Relaxed structures: Ir(001) on VN(001) (rock salt structure)

The metal film is strained to fit the substrate, and the learned potential PET-MAD placed it. DFT then relaxed the substrate's upper half and the film's two nearest planes, with the rest of the film rigid.

The substrate's slab alone (32 N and 32 V atoms), relaxed in r2SCAN+rVV10:
64
Lattice="5.788 5.788 0 -5.788 5.788 0 0 0 25.5057" pbc="T T F"
N -2.883 2.893 5.5
N 0.011 2.893 5.5
N -5.777 5.787 5.5
N -2.883 5.787 5.5
N 0.011 5.787 5.5
N 2.905 5.787 5.5
N -2.883 8.681 5.5
N 0.011 8.681 5.5
V -1.433 1.445 5.735
V -4.327 4.339 5.735
V -1.433 4.339 5.735
V 1.461 4.339 5.735
V -4.327 7.233 5.735
V -1.433 7.233 5.735
V 1.461 7.233 5.735
V -1.433 10.127 5.735
V 0 0 7.63
N -1.447 1.447 7.63
N 1.447 1.447 7.63
V -2.894 2.894 7.63
V 0 2.894 7.63
V 2.894 2.894 7.63
N -4.341 4.341 7.63
N -1.447 4.341 7.63
N 1.447 4.341 7.63
N 4.341 4.341 7.63
V -2.894 5.788 7.63
V 0 5.788 7.63
V 2.894 5.788 7.63
N -1.447 7.235 7.63
N 1.447 7.235 7.63
V 0 8.682 7.63
N -2.883 2.896 9.711
N -0.003 2.903 9.711
N -2.892 5.783 9.71
N 0.004 5.778 9.711
N 2.894 5.787 9.711
N -2.883 8.685 9.71
N -0.008 8.693 9.711
N 0.005 11.565 9.711
V -1.436 1.44 9.797
V 1.446 1.453 9.781
V -1.446 4.346 9.847
V 1.456 4.333 9.826
V 4.338 4.349 9.847
V -1.439 7.228 9.801
V 1.441 7.246 9.782
V 1.455 10.119 9.825
V -2.86 2.944 11.636
V -0.031 2.947 11.637
V 2.924 2.948 11.636
V -2.857 5.727 11.636
V -0.032 5.733 11.637
V 2.935 5.729 11.636
V -0.024 8.736 11.637
V -0.035 11.527 11.637
N -4.339 7.235 11.791
N 1.449 7.235 11.792
N -1.445 1.446 11.86
N -4.338 4.342 11.912
N 1.449 4.342 11.913
N -1.445 7.234 11.855
N -1.443 4.338 11.975
N -1.443 10.124 11.974

The substrate's slab alone (32 N and 32 V atoms), relaxed in r2SCAN+rVV10:
64
Lattice="5.788 5.788 0 -5.788 5.788 0 0 0 25.5057" pbc="T T F"
N -2.883 2.893 5.5
N 0.011 2.893 5.5
N -5.777 5.787 5.5
N -2.883 5.787 5.5
N 0.011 5.787 5.5
N 2.905 5.787 5.5
N -2.883 8.681 5.5
N 0.011 8.681 5.5
V -1.433 1.445 5.735
V -4.327 4.339 5.735
V -1.433 4.339 5.735
V 1.461 4.339 5.735
V -4.327 7.233 5.735
V -1.433 7.233 5.735
V 1.461 7.233 5.735
V -1.433 10.127 5.735
V 0 0 7.63
N -1.447 1.447 7.63
N 1.447 1.447 7.63
V -2.894 2.894 7.63
V 0 2.894 7.63
V 2.894 2.894 7.63
N -4.341 4.341 7.63
N -1.447 4.341 7.63
N 1.447 4.341 7.63
N 4.341 4.341 7.63
V -2.894 5.788 7.63
V 0 5.788 7.63
V 2.894 5.788 7.63
N -1.447 7.235 7.63
N 1.447 7.235 7.63
V 0 8.682 7.63
N -2.891 2.894 9.712
N 0.002 2.894 9.711
N -5.785 5.787 9.712
N -2.893 5.788 9.712
N 0.003 5.787 9.712
N 2.896 5.788 9.712
N -2.891 8.682 9.712
N 0.002 8.682 9.711
V -1.441 1.448 9.818
V 1.447 1.45 9.817
V -1.442 4.339 9.82
V 1.448 4.337 9.82
V -1.441 7.236 9.818
V 1.447 7.238 9.817
V -1.442 10.127 9.82
V 1.448 10.125 9.82
V -2.887 2.895 11.639
V -0.005 2.902 11.64
V -5.781 5.785 11.639
V -2.898 5.781 11.638
V 0.007 5.785 11.639
V 2.89 5.781 11.638
V -2.887 8.683 11.639
V -0.004 8.69 11.64
N -1.445 1.446 11.887
N 1.449 1.448 11.888
N -4.339 4.339 11.894
N -1.446 4.342 11.895
N 1.449 4.339 11.894
N 4.342 4.342 11.895
N -1.445 7.234 11.887
N 1.449 7.236 11.888

The strained film alone (36 Ir atoms), relaxed in r2SCAN+rVV10:
36
Lattice="5.788 5.788 0 -5.788 5.788 0 0 0 25.5057" pbc="T T F"
Ir -0.197 2.376 14.194
Ir -2.126 4.305 14.194
Ir 1.732 4.305 14.194
Ir -4.056 6.235 14.194
Ir -0.197 6.235 14.194
Ir 3.662 6.235 14.194
Ir -2.126 8.164 14.194
Ir 1.732 8.164 14.194
Ir -0.197 10.093 14.194
Ir -0.196 0.447 15.998
Ir -2.125 2.376 15.998
Ir 1.733 2.376 15.998
Ir -4.055 4.306 15.998
Ir -0.196 4.306 15.998
Ir 3.663 4.306 15.998
Ir -2.125 6.235 15.998
Ir 1.733 6.235 15.998
Ir -0.196 8.164 15.998
Ir -0.196 2.377 17.922
Ir -2.125 4.306 17.922
Ir 1.734 4.307 17.922
Ir -4.054 6.236 17.922
Ir -0.196 6.236 17.922
Ir 3.663 6.236 17.922
Ir -2.125 8.165 17.922
Ir 1.734 8.165 17.922
Ir -0.196 10.095 17.922
Ir -0.196 0.448 19.839
Ir -2.125 2.377 19.839
Ir 1.734 2.377 19.839
Ir -4.054 4.307 19.839
Ir -0.196 4.306 19.839
Ir 3.663 4.307 19.839
Ir -2.125 6.236 19.839
Ir 1.734 6.236 19.839
Ir -0.196 8.165 19.839
